Relaxed point defects in Zr3SnO8 (P-43m)

Each is one defect in a periodic cell, named by the atoms that it adds and removes. Nearby atoms may have rearranged, and its site needn't be the most stable one. Unless it was free, the lattice is the bulk crystal's, which may come from another functional.

O in place of one Sn atom (O65Sn7Zr24, charge -1, atomic moments summing to 0.9 μB), loosely relaxed in r2SCAN:
96
Lattice="10.257 0 0 0 10.257 0 0 0 10.257" pbc="T T T"
O 10.255 0.441 0
Zr 7.657 2.592 0.101
Zr 7.771 7.766 0.055
O 0.799 1.228 0.805
O 3.977 3.963 1.083
O 1.101 6.281 1.098
O 3.941 9.106 1.133
O 6.143 1.179 1.159
O 9.077 3.998 1.177
O 6.252 6.283 1.171
O 8.996 9.086 1.258
O 3.457 1.455 1.428
O 1.425 3.634 1.425
O 6.562 3.672 1.529
O 3.625 6.584 1.453
O 8.75 6.58 1.505
O 1.457 8.781 1.454
O 6.5 8.816 1.467
O 8.594 1.561 1.661
Zr 2.514 5.127 2.513
Zr 5.09 7.663 2.549
Zr 10.2 7.765 2.483
Zr 2.544 10.161 2.543
Zr 5.071 2.533 2.56
Zr 10.154 2.592 2.598
Zr 7.656 5.141 2.6
Zr 7.682 10.197 2.572
O 1.429 1.456 3.458
O 3.589 3.626 3.587
O 1.454 6.586 3.622
O 3.625 8.749 3.624
O 6.537 1.455 3.717
O 8.726 3.672 3.692
O 6.569 6.591 3.684
O 8.788 8.816 3.753
O 3.941 1.1 3.939
O 1.133 9.106 3.938
O 6.23 3.945 4.026
O 1.084 3.965 3.976
O 3.963 6.236 3.963
O 9.083 6.282 4.004
O 6.239 9.085 4.017
O 9.095 1.177 4.113
Sn 5.127 0.041 5.127
Zr 2.561 2.532 5.07
Sn 5.129 5.151 5.126
Sn 10.255 5.159 5.127
Zr 2.551 7.662 5.089
Sn 0.001 10.195 5.128
Zr 7.696 2.533 5.183
Zr 7.706 7.662 5.164
O 1.16 1.178 6.143
O 4.026 3.948 6.228
O 1.175 6.281 6.248
O 4.016 9.085 6.238
O 6.316 1.1 6.313
O 9.172 3.963 6.279
O 6.293 6.236 6.291
O 9.119 9.106 6.312
O 3.719 1.456 6.536
O 1.464 8.817 6.495
O 1.53 3.671 6.562
O 3.686 6.593 6.57
O 8.804 6.584 6.63
O 6.63 8.748 6.631
O 6.667 3.625 6.666
O 8.826 1.455 6.798
Zr 5.183 2.533 7.694
Zr 0.102 2.59 7.657
Zr 2.602 5.14 7.653
Zr 7.741 5.128 7.739
Zr 5.165 7.662 7.704
Zr 2.572 10.193 7.681
Zr 7.711 10.161 7.711
Zr 0.059 7.765 7.77
O 1.658 1.556 8.596
O 3.693 3.67 8.725
O 1.504 6.572 8.749
O 6.795 1.456 8.826
O 8.829 3.635 8.829
O 6.632 6.585 8.801
O 3.76 8.817 8.79
O 8.801 8.782 8.797
O 1.265 9.076 8.99
O 4.111 1.177 9.094
O 1.178 3.994 9.076
O 4.005 6.281 9.081
O 6.317 9.106 9.123
O 6.279 3.965 9.171
O 9.155 6.282 9.155
O 9.45 1.229 9.457
Zr 2.597 2.591 10.152
Zr 2.484 7.763 10.195
Sn 0.001 5.058 10.254
Sn 5.127 5.16 10.256
Sn 5.128 10.196 10.255

O in place of one Sn atom (O65Sn7Zr24, charge -3, atomic moments summing to 0.9 μB), loosely relaxed in r2SCAN:
96
Lattice="10.257 0 0 0 10.257 0 0 0 10.257" pbc="T T T"
Zr 2.437 2.443 0.015
Sn 5.121 5.124 0.005
O 9.248 9.289 0.462
O 9.118 4.097 1.116
O 6.296 6.298 1.089
O 4.084 9.125 1.117
O 6.262 1.137 1.19
O 1.193 1.195 1.202
O 3.982 3.991 1.151
O 1.134 6.264 1.194
O 3.703 1.478 1.446
O 1.471 3.706 1.447
O 8.675 1.647 1.518
O 6.59 3.694 1.451
O 3.69 6.599 1.456
O 8.8 6.78 1.478
O 1.637 8.679 1.52
O 6.767 8.801 1.481
O 9.539 9.543 1.742
Zr 2.509 0.045 2.471
Zr 0.036 2.519 2.474
Zr 5.127 2.608 2.532
Zr 2.602 5.133 2.535
Zr 7.738 5.174 2.531
Zr 5.168 7.741 2.534
Zr 7.649 0.115 2.598
Zr 0.109 7.654 2.603
O 8.77 3.675 3.636
O 6.676 6.681 3.61
O 3.676 8.779 3.642
O 1.434 1.444 3.703
O 6.577 1.557 3.678
O 3.651 3.656 3.664
O 1.553 6.586 3.682
O 8.789 8.79 3.737
O 6.278 4.063 3.95
O 9.199 6.249 3.947
O 3.967 1.151 3.967
O 9.094 1.163 3.954
O 1.142 3.978 3.967
O 4.057 6.283 3.955
O 1.161 9.106 3.954
O 6.252 9.205 3.95
Sn 5.082 0.013 5.14
Zr 2.522 2.531 5.138
Zr 7.7 2.613 5.107
Sn 0.01 5.092 5.147
Sn 5.105 5.108 5.133
Zr 2.61 7.706 5.11
Zr 7.706 7.712 5.149
Sn 10.232 10.239 5.058
O 6.249 6.258 6.244
O 1.079 1.09 6.277
O 6.229 1.14 6.292
O 3.962 3.968 6.263
O 9.081 3.978 6.261
O 1.133 6.243 6.296
O 3.976 9.089 6.266
O 9.137 9.14 6.281
O 8.739 1.472 6.519
O 1.468 8.751 6.52
O 3.61 1.457 6.588
O 1.449 3.624 6.587
O 6.563 3.647 6.583
O 3.638 6.572 6.589
O 8.766 6.581 6.563
O 6.578 8.772 6.566
Zr 7.743 0.045 7.734
Zr 5.058 2.544 7.688
Zr 2.539 5.065 7.69
Zr 7.683 5.129 7.659
Zr 5.124 7.69 7.661
Zr 0.04 7.753 7.737
Zr 10.177 2.443 7.759
Zr 2.439 10.186 7.759
O 8.646 8.654 8.587
O 1.465 1.47 8.724
O 6.583 6.589 8.738
O 6.458 1.438 8.845
O 3.604 3.612 8.768
O 8.747 3.691 8.762
O 1.432 6.462 8.849
O 3.683 8.756 8.765
O 8.988 1.189 9.016
O 1.179 8.991 9.019
O 3.893 1.091 9.109
O 1.083 3.896 9.112
O 6.229 3.988 9.08
O 3.984 6.237 9.085
O 9.087 6.264 9.12
O 6.255 9.092 9.122
Sn 5.155 0.059 10.216
Zr 7.734 2.533 10.194
Sn 0.055 5.165 10.215
Zr 2.527 7.74 10.197
Zr 7.684 7.689 10.158

O in place of one Sn atom (O65Sn7Zr24, charge -5, atomic moments summing to 2.5 μB), loosely relaxed in r2SCAN:
96
Lattice="10.257 0 0 0 10.257 0 0 0 10.257" pbc="T T T"
Zr 2.504 2.515 0.022
Sn 10.243 5.133 0.013
Zr 7.749 7.754 0.029
Sn 5.124 10.251 0.012
O 6.315 1.126 1.116
O 9.155 3.904 1.148
O 3.928 9.143 1.131
O 3.996 4.001 1.154
O 1.108 6.315 1.167
O 6.248 6.273 1.159
O 1.276 1.287 1.312
O 8.945 8.924 1.338
O 3.754 1.47 1.443
O 1.468 3.767 1.403
O 8.801 6.443 1.356
O 6.477 8.806 1.446
O 8.74 1.49 1.525
O 6.61 3.651 1.463
O 3.63 6.622 1.489
O 1.503 8.747 1.503
Zr 2.493 0.027 2.498
Zr 0.055 2.504 2.513
Zr 10.193 7.75 2.502
Zr 7.753 10.223 2.509
Zr 5.16 2.561 2.556
Zr 2.546 5.137 2.572
Zr 7.703 5.117 2.568
Zr 5.087 7.695 2.563
O 6.611 1.492 3.644
O 3.682 3.646 3.659
O 8.776 3.684 3.67
O 1.472 6.563 3.696
O 6.57 6.614 3.657
O 3.649 8.772 3.664
O 1.463 1.392 3.784
O 8.811 8.88 3.815
O 1.182 3.909 3.914
O 9.06 6.348 3.888
O 1.114 9.089 3.925
O 3.996 1.138 3.961
O 9.146 1.174 3.961
O 6.275 4.006 3.976
O 3.979 6.252 3.993
O 6.265 9.121 3.98
Sn 5.117 0.001 5.122
Zr 2.539 2.567 5.14
Zr 7.707 2.57 5.116
Sn -0.001 5.141 5.116
Sn 5.127 5.12 5.139
Zr 2.55 7.677 5.12
Zr 7.703 7.694 5.142
Sn 0.002 10.24 5.117
O 1.087 1.147 6.321
O 6.255 1.139 6.265
O 9.062 3.941 6.332
O 3.962 3.996 6.271
O 6.279 6.262 6.268
O 4.005 9.113 6.285
O 1.185 6.329 6.352
O 9.157 9.129 6.355
O 8.766 1.44 6.515
O 1.472 8.846 6.475
O 3.643 1.475 6.588
O 1.466 3.673 6.577
O 6.556 3.659 6.583
O 3.687 6.602 6.605
O 8.778 6.597 6.561
O 6.619 8.77 6.609
Zr 10.199 2.51 7.747
Zr 5.096 2.553 7.692
Zr 2.539 5.117 7.695
Zr 7.715 5.137 7.68
Zr 5.161 7.698 7.702
Zr 2.5 10.229 7.75
Zr 7.759 0.027 7.758
Zr 0.056 7.751 7.752
O 1.578 1.579 8.69
O 6.522 1.479 8.78
O 3.648 3.647 8.788
O 8.777 3.747 8.839
O 6.614 6.608 8.784
O 8.731 8.732 8.765
O 3.738 8.784 8.8
O 1.479 6.505 8.856
O 8.992 1.263 8.988
O 1.261 8.975 8.957
O 3.964 1.112 9.117
O 1.1 3.964 9.098
O 6.262 3.991 9.091
O 4 6.268 9.116
O 9.16 6.297 9.062
O 6.3 9.143 9.123
O 0.115 0.101 10.158
Zr 7.766 2.488 10.231
Zr 2.499 7.752 10.233
Sn 5.139 5.123 10.25

Zr in place of one O atom (O63Sn8Zr25, charge +2), loosely relaxed in r2SCAN:
96
Lattice="10.257 0 0 0 10.257 0 0 0 10.257" pbc="T T T"
Zr 7.701 2.517 0.016
Zr 2.517 7.702 0.016
Zr 7.755 7.755 0.001
O 9.12 9.118 1.005
O 6.2 1.124 1.108
O 4.012 4.012 1.077
O 1.123 6.199 1.107
O 9.086 3.975 1.156
O 6.216 6.217 1.205
O 3.976 9.085 1.156
O 3.576 1.451 1.386
O 1.452 3.576 1.387
O 8.724 6.527 1.441
O 6.528 8.724 1.441
O 6.61 3.592 1.486
O 3.591 6.61 1.487
O 8.722 1.465 1.641
O 1.466 8.723 1.642
Zr 5.117 2.564 2.541
Zr 2.564 5.118 2.54
Zr 10.205 7.463 2.527
Zr 7.466 10.206 2.528
Zr 10.216 10.216 2.529
Zr 10.187 2.769 2.612
Zr 7.608 5.101 2.557
Zr 5.102 7.608 2.557
Zr 2.77 10.187 2.612
O 1.439 1.438 3.209
O 3.58 3.58 3.54
O 8.781 8.78 3.532
O 6.567 1.452 3.683
O 8.701 3.681 3.707
O 1.452 6.566 3.684
O 6.563 6.562 3.7
O 3.682 8.7 3.707
O 3.979 1.114 4.007
O 6.193 3.941 3.963
O 1.114 3.977 4.008
O 3.941 6.193 3.963
O 9.075 6.24 3.996
O 6.241 9.076 3.996
O 9.228 1.128 4.109
O 1.127 9.228 4.109
Zr 7.712 2.53 5.146
Zr 2.643 2.642 5.137
Sn 5.182 5.182 5.116
Zr 2.53 7.713 5.147
Zr 7.697 7.696 5.12
Sn 5.169 0.006 5.171
Sn 0.006 5.169 5.172
Sn 0.022 0.023 5.462
O 1.287 1.29 6.201
O 3.999 3.998 6.177
O 6.335 1.154 6.282
O 9.161 3.956 6.288
O 1.153 6.337 6.282
O 6.291 6.292 6.305
O 9.035 9.036 6.26
O 3.955 9.161 6.287
O 8.889 1.415 6.618
O 3.741 1.51 6.588
O 1.511 3.743 6.587
O 6.658 3.676 6.589
O 8.803 6.566 6.587
O 3.675 6.658 6.589
O 6.565 8.804 6.586
O 1.415 8.891 6.619
Zr 2.662 0.024 7.67
Zr 5.21 2.582 7.666
Zr 0.025 2.662 7.67
Zr 2.582 5.21 7.667
Zr 7.715 5.154 7.71
Zr 5.154 7.715 7.71
Zr 10.245 7.689 7.742
Zr 7.689 10.246 7.741
O 1.525 1.525 8.746
O 3.741 3.742 8.716
O 8.744 8.745 8.707
O 6.637 1.495 8.77
O 8.852 3.697 8.823
O 1.495 6.637 8.77
O 6.592 6.593 8.818
O 3.697 8.852 8.823
O 4.032 1.215 9.072
O 9.111 1.172 9.109
O 1.214 4.031 9.072
O 6.333 3.973 9.126
O 3.973 6.334 9.127
O 9.145 6.289 9.106
O 1.171 9.111 9.111
O 6.289 9.145 9.107
Sn 0.317 0.317 10.139
Zr 2.702 2.702 10.161
Sn 10.228 5.06 10.214
Sn 5.165 5.165 10.18
Sn 5.061 10.228 10.215

Zr in place of one O atom (O63Sn8Zr25, charge +4), loosely relaxed in r2SCAN:
96
Lattice="10.257 0 0 0 10.257 0 0 0 10.257" pbc="T T T"
Zr 7.714 2.515 0.004
Zr 2.515 7.713 0.005
O 6.227 1.064 1.113
O 4.019 4.018 1.099
O 1.064 6.226 1.115
O 9.062 9.079 1.077
O 9.093 3.96 1.154
O 6.164 6.163 1.237
O 3.954 9.092 1.153
O 3.618 1.452 1.381
O 1.454 3.619 1.381
O 6.62 3.539 1.497
O 8.676 6.49 1.454
O 3.538 6.619 1.497
O 6.482 8.675 1.451
O 8.786 1.414 1.672
O 1.41 8.784 1.672
Zr 5.1 2.578 2.542
Zr 2.58 5.098 2.543
Zr 10.172 7.312 2.528
Zr 7.308 10.169 2.522
Zr 10.174 10.172 2.489
Zr 10.175 2.857 2.605
Zr 7.55 5.075 2.564
Zr 5.074 7.548 2.565
Zr 2.856 10.174 2.607
O 1.34 1.34 2.857
O 8.812 8.811 3.523
O 3.567 3.566 3.561
O 6.54 1.434 3.692
O 8.675 3.69 3.705
O 1.435 6.537 3.694
O 6.557 6.557 3.733
O 3.69 8.674 3.705
O 3.931 1.094 4.01
O 1.096 3.93 4.011
O 6.171 3.932 3.969
O 3.933 6.169 3.971
O 9.094 6.236 4.002
O 6.238 9.093 4.001
O 9.289 1.142 4.065
O 1.143 9.29 4.067
Sn 5.207 5.205 5.129
Sn 5.172 0.041 5.198
Zr 7.721 2.541 5.159
Zr 2.707 2.706 5.228
Sn 0.043 5.171 5.199
Zr 2.542 7.722 5.161
Zr 7.701 7.7 5.156
Sn 0.04 0.04 5.45
O 1.323 1.325 6.153
O 4.028 4.028 6.216
O 6.369 1.168 6.292
O 9.164 3.957 6.278
O 6.309 6.309 6.327
O 1.168 6.369 6.294
O 9.049 9.048 6.26
O 3.957 9.164 6.278
O 8.917 1.416 6.594
O 3.795 1.515 6.59
O 6.673 3.689 6.592
O 1.516 3.796 6.59
O 8.815 6.569 6.59
O 3.688 6.674 6.594
O 6.569 8.815 6.589
O 1.416 8.917 6.595
Zr 2.668 0.033 7.656
Zr 5.245 2.594 7.688
Zr 0.033 2.667 7.655
Zr 2.595 5.245 7.689
Zr 7.726 5.163 7.714
Zr 5.164 7.727 7.714
Zr 10.251 7.709 7.74
Zr 7.708 10.252 7.74
O 1.528 1.528 8.722
O 3.778 3.778 8.745
O 8.76 8.761 8.733
O 6.63 1.476 8.791
O 8.883 3.712 8.828
O 1.474 6.628 8.792
O 6.567 6.568 8.841
O 3.711 8.882 8.827
O 4.023 1.243 9.073
O 9.102 1.188 9.084
O 1.243 4.022 9.074
O 6.368 3.955 9.147
O 9.13 6.307 9.122
O 3.954 6.368 9.149
O 1.188 9.1 9.085
O 6.306 9.131 9.12
Sn 0.315 0.315 10.093
Sn 5.152 5.151 10.15
Zr 2.715 2.714 10.157
Sn 10.228 5.046 10.18
Zr 7.738 7.74 10.239
Sn 5.044 10.227 10.182

Zr in place of one O atom (O63Sn8Zr25, charge +6), loosely relaxed in r2SCAN:
96
Lattice="10.257 0 0 0 10.257 0 0 0 10.257" pbc="T T T"
O 6.391 1.041 1.091
O 4.025 4.023 1.126
O 9.097 4.042 1.143
O 1.041 6.393 1.09
O 4.041 9.095 1.142
O 9.125 9.124 1.127
O 6.179 6.179 1.187
O 3.74 1.457 1.361
O 1.458 3.741 1.362
O 9.208 1.391 1.459
O 6.646 3.542 1.49
O 3.542 6.644 1.49
O 8.645 6.558 1.483
O 6.558 8.646 1.484
O 1.39 9.21 1.462
Zr 5.141 2.606 2.57
Zr 10.221 2.933 2.571
Zr 2.606 5.14 2.571
Zr 7.57 5.085 2.556
Zr 10.131 7.339 2.559
Zr 5.085 7.569 2.557
Zr 7.343 10.131 2.559
Zr 2.935 10.221 2.571
Zr 10.227 10.231 2.621
O 1.414 1.413 2.782
O 6.623 1.456 3.646
O 3.602 3.601 3.585
O 1.456 6.623 3.647
O 8.85 8.849 3.562
O 8.712 3.706 3.701
O 6.565 6.565 3.715
O 3.705 8.711 3.7
O 3.974 1.143 4.02
O 6.206 3.943 3.975
O 1.144 3.974 4.02
O 3.943 6.206 3.977
O 9.107 6.243 3.996
O 6.244 9.108 3.996
O 9.346 1.192 4.088
O 1.19 9.345 4.087
Sn 5.196 5.195 5.12
Sn 5.126 0 5.207
Zr 7.73 2.538 5.156
Zr 2.696 2.696 5.22
Sn 10.255 5.125 5.207
Zr 2.54 7.729 5.157
Zr 7.669 7.669 5.174
Sn 0.018 0.019 5.532
O 4.012 4.013 6.208
O 6.332 1.163 6.256
O 1.285 1.285 6.321
O 9.158 3.905 6.302
O 1.162 6.332 6.256
O 6.3 6.301 6.315
O 9.005 9.006 6.282
O 3.905 9.159 6.301
O 8.881 1.378 6.611
O 3.74 1.501 6.608
O 1.501 3.741 6.608
O 6.651 3.673 6.586
O 8.809 6.521 6.578
O 3.671 6.653 6.589
O 6.52 8.81 6.578
O 1.377 8.882 6.611
Zr 2.632 0.034 7.719
Zr 0.034 2.631 7.719
Zr 5.201 2.587 7.659
Zr 7.711 5.12 7.705
Zr 2.587 5.2 7.659
Zr 10.255 7.615 7.699
Zr 5.119 7.711 7.705
Zr 7.615 10.255 7.7
O 6.546 1.464 8.777
O 8.864 3.692 8.817
O 3.761 3.761 8.759
O 1.462 6.544 8.778
O 6.555 6.556 8.816
O 8.819 8.819 8.802
O 3.692 8.864 8.817
O 3.962 1.228 9.067
O 8.982 1.185 9.08
O 1.349 1.347 9.101
O 1.227 3.96 9.067
O 6.358 3.95 9.139
O 9.103 6.291 9.129
O 3.95 6.358 9.14
O 1.184 8.981 9.081
O 6.292 9.104 9.129
Sn 10.149 10.149 9.941
Sn 5.096 0.039 10.18
Zr 7.697 2.574 10.211
Zr 2.71 2.71 10.174
Sn 0.04 5.096 10.18
Sn 5.131 5.13 10.152
Zr 7.65 7.65 10.223
Zr 2.574 7.697 10.211

Zr in place of one O atom (O63Sn8Zr25, charge +3, atomic moments summing to 0.8 μB), loosely relaxed in r2SCAN:
96
Lattice="10.257 0 0 0 10.257 0 0 0 10.257" pbc="T T T"
Zr 7.71 2.516 0.009
Zr 2.516 7.71 0.009
O 9.103 9.103 1.029
O 6.21 1.097 1.114
O 4.017 4.017 1.086
O 1.097 6.21 1.114
O 9.095 3.972 1.157
O 6.195 6.195 1.22
O 3.972 9.094 1.156
O 3.594 1.457 1.389
O 1.458 3.594 1.39
O 8.707 6.513 1.44
O 6.513 8.707 1.441
O 6.619 3.569 1.491
O 3.569 6.619 1.492
O 8.75 1.451 1.655
O 1.451 8.75 1.656
Zr 5.111 2.573 2.539
Zr 2.574 5.111 2.538
Zr 10.195 7.399 2.528
Zr 7.4 10.195 2.528
Zr 10.184 10.183 2.522
Zr 10.184 2.814 2.606
Zr 7.586 5.094 2.561
Zr 5.094 7.586 2.561
Zr 2.815 10.183 2.606
O 1.387 1.386 3.059
O 8.775 8.774 3.525
O 3.579 3.579 3.553
O 6.551 1.447 3.687
O 8.693 3.681 3.705
O 1.447 6.551 3.688
O 6.562 6.561 3.715
O 3.681 8.693 3.704
O 3.953 1.104 4.01
O 6.189 3.939 3.968
O 1.104 3.952 4.011
O 3.939 6.189 3.969
O 9.087 6.229 3.989
O 6.23 9.088 3.989
O 9.24 1.118 4.087
O 1.118 9.24 4.087
Sn 5.193 5.193 5.121
Zr 7.699 7.699 5.133
Sn 5.169 0.02 5.185
Zr 7.714 2.533 5.152
Zr 2.675 2.674 5.183
Sn 0.02 5.169 5.185
Zr 2.533 7.715 5.153
Sn 0.03 0.031 5.457
O 1.304 1.308 6.172
O 4.011 4.011 6.193
O 6.349 1.16 6.286
O 9.161 3.954 6.285
O 6.296 6.297 6.317
O 1.16 6.351 6.286
O 9.041 9.041 6.259
O 3.954 9.162 6.284
O 8.905 1.414 6.609
O 3.766 1.514 6.594
O 6.665 3.678 6.591
O 1.514 3.768 6.593
O 8.809 6.565 6.58
O 3.678 6.665 6.592
O 6.564 8.809 6.58
O 1.414 8.906 6.61
Zr 2.663 0.029 7.666
Zr 5.226 2.586 7.679
Zr 0.03 2.664 7.665
Zr 2.587 5.226 7.679
Zr 7.719 5.157 7.709
Zr 5.158 7.719 7.709
Zr 10.247 7.699 7.739
Zr 7.699 10.247 7.739
O 1.524 1.524 8.735
O 3.758 3.759 8.73
O 8.751 8.751 8.716
O 6.633 1.484 8.781
O 8.867 3.703 8.827
O 1.484 6.633 8.781
O 6.583 6.583 8.829
O 3.703 8.867 8.826
O 4.027 1.229 9.077
O 9.108 1.174 9.103
O 1.228 4.026 9.077
O 6.351 3.965 9.137
O 9.138 6.297 9.106
O 3.965 6.352 9.138
O 1.174 9.108 9.104
O 6.296 9.138 9.106
Sn 0.314 0.315 10.132
Zr 2.706 2.706 10.16
Sn 10.228 5.058 10.196
Sn 5.161 5.161 10.165
Zr 7.749 7.749 10.247
Sn 5.058 10.228 10.196

Zr in place of one O atom (O63Sn8Zr25, charge +1, atomic moments summing to 0.8 μB), loosely relaxed in r2SCAN:
96
Lattice="10.257 0 0 0 10.257 0 0 0 10.257" pbc="T T T"
Zr 7.701 2.515 0.012
Zr 2.515 7.701 0.012
Zr 7.755 7.755 0.01
O 6.198 1.124 1.103
O 4.021 4.019 1.084
O 1.123 6.2 1.102
O 9.052 9.05 1.073
O 9.1 3.961 1.155
O 6.217 6.217 1.2
O 3.96 9.1 1.154
O 3.567 1.48 1.424
O 1.48 3.569 1.424
O 8.731 6.499 1.432
O 6.498 8.732 1.431
O 6.617 3.595 1.487
O 3.594 6.616 1.488
O 8.726 1.463 1.581
O 1.463 8.727 1.582
Zr 5.118 2.56 2.546
Zr 2.56 5.118 2.546
Zr 10.195 7.507 2.511
Zr 7.507 10.195 2.51
Zr 10.255 10.255 2.483
Zr 10.206 2.779 2.633
Zr 7.613 5.102 2.554
Zr 5.103 7.612 2.554
Zr 2.778 10.205 2.633
O 1.486 1.484 3.481
O 3.591 3.591 3.557
O 8.816 8.816 3.613
O 6.585 1.454 3.663
O 8.706 3.715 3.718
O 1.455 6.584 3.662
O 6.567 6.567 3.691
O 3.714 8.705 3.717
O 4.016 1.12 4.013
O 6.196 3.943 3.968
O 1.121 4.014 4.014
O 3.943 6.196 3.97
O 9.076 6.273 3.989
O 6.273 9.076 3.988
O 9.201 1.181 4.079
O 1.18 9.2 4.079
Zr 7.698 2.535 5.127
Zr 2.583 2.582 5.099
Sn 5.164 5.162 5.126
Zr 2.535 7.696 5.127
Zr 7.702 7.702 5.12
Sn 10.242 5.179 5.157
Sn 5.18 10.242 5.158
Sn 0.013 0.013 5.365
O 3.995 3.995 6.203
O 1.233 1.234 6.254
O 6.314 1.153 6.275
O 9.154 3.974 6.294
O 1.152 6.314 6.274
O 6.284 6.285 6.297
O 9.061 9.061 6.276
O 3.973 9.154 6.292
O 8.853 1.436 6.597
O 3.703 1.505 6.592
O 1.506 3.704 6.592
O 6.648 3.67 6.593
O 3.668 6.648 6.595
O 8.796 6.578 6.585
O 6.577 8.797 6.584
O 1.436 8.854 6.598
Zr 2.644 0.008 7.655
Zr 0.009 2.645 7.654
Zr 5.183 2.574 7.659
Zr 7.706 5.149 7.703
Zr 2.573 5.183 7.659
Zr 5.149 7.706 7.702
Zr 10.249 7.702 7.731
Zr 7.703 10.249 7.731
O 3.731 3.732 8.726
O 8.75 8.75 8.721
O 1.533 1.532 8.752
O 6.641 1.489 8.762
O 8.841 3.698 8.822
O 1.488 6.64 8.761
O 6.58 6.58 8.813
O 3.697 8.841 8.821
O 4.028 1.205 9.09
O 9.129 1.171 9.081
O 1.203 4.027 9.089
O 6.323 3.966 9.122
O 3.966 6.324 9.123
O 9.136 6.293 9.097
O 1.171 9.128 9.083
O 6.292 9.136 9.096
Sn 0.349 0.349 10.124
Zr 2.697 2.696 10.187
Sn 10.213 5.071 10.215
Sn 5.164 5.164 10.174
Sn 5.071 10.213 10.216

Zr in place of one O atom (O63Sn8Zr25, charge +5, atomic moments summing to 0.8 μB), loosely relaxed in r2SCAN:
96
Lattice="10.257 0 0 0 10.257 0 0 0 10.257" pbc="T T T"
O 6.277 1.053 1.1
O 4.011 4.009 1.129
O 1.053 6.277 1.101
O 3.985 9.075 1.15
O 9.05 9.059 1.113
O 9.077 3.99 1.15
O 6.179 6.178 1.189
O 3.688 1.435 1.359
O 1.437 3.688 1.359
O 6.609 3.545 1.499
O 8.655 6.512 1.47
O 3.546 6.607 1.5
O 6.506 8.655 1.468
O 8.862 1.403 1.634
O 1.399 8.861 1.635
Zr 10.159 7.318 2.523
Zr 7.316 10.156 2.519
Zr 10.201 10.202 2.508
O 1.359 1.359 2.554
Zr 5.105 2.58 2.557
Zr 10.174 2.886 2.579
Zr 2.582 5.103 2.557
Zr 7.551 5.078 2.563
Zr 5.076 7.55 2.564
Zr 2.885 10.173 2.58
O 3.579 3.577 3.586
O 8.857 8.857 3.556
O 6.576 1.433 3.682
O 8.686 3.717 3.712
O 1.434 6.574 3.683
O 6.556 6.556 3.719
O 3.715 8.684 3.711
O 3.922 1.11 4.011
O 1.112 3.92 4.012
O 6.183 3.93 3.977
O 3.931 6.181 3.979
O 9.094 6.255 4.007
O 6.255 9.094 4.005
O 9.417 1.226 4.076
O 1.224 9.416 4.076
Sn 5.208 5.205 5.122
Sn 5.15 0.028 5.185
Zr 7.733 2.55 5.163
Sn 0.029 5.149 5.185
Zr 2.551 7.733 5.164
Zr 7.701 7.7 5.158
Zr 2.718 2.717 5.256
Sn 0.045 0.046 5.485
O 4.036 4.036 6.233
O 6.35 1.164 6.275
O 1.315 1.315 6.265
O 9.174 3.945 6.296
O 1.163 6.349 6.276
O 6.31 6.312 6.312
O 9.042 9.042 6.268
O 3.945 9.174 6.295
O 8.901 1.404 6.601
O 3.779 1.52 6.604
O 6.676 3.682 6.594
O 1.52 3.779 6.603
O 8.813 6.567 6.598
O 3.679 6.677 6.597
O 6.566 8.815 6.596
O 1.404 8.9 6.602
Zr 2.651 0.049 7.705
Zr 7.654 0.01 7.703
Zr 5.228 2.598 7.679
Zr 0.049 2.65 7.705
Zr 7.725 5.149 7.707
Zr 2.599 5.228 7.68
Zr 0.01 7.654 7.703
Zr 5.149 7.726 7.707
O 6.585 1.475 8.783
O 8.88 3.734 8.835
O 3.766 3.765 8.771
O 1.472 6.583 8.785
O 6.577 6.579 8.811
O 3.732 8.879 8.835
O 8.865 8.866 8.806
O 1.433 1.432 8.919
O 3.996 1.235 9.062
O 9.033 1.249 9.09
O 1.235 3.994 9.062
O 6.362 3.966 9.143
O 9.125 6.329 9.134
O 3.965 6.362 9.144
O 1.249 9.031 9.091
O 6.328 9.127 9.133
Sn 10.215 10.215 9.967
Zr 7.692 2.552 10.247
Zr 2.692 2.691 10.17
Sn 5.125 5.125 10.163
Sn 10.247 5.056 10.173
Zr 2.551 7.691 10.247
Zr 7.676 7.677 10.231
Sn 5.054 10.245 10.174
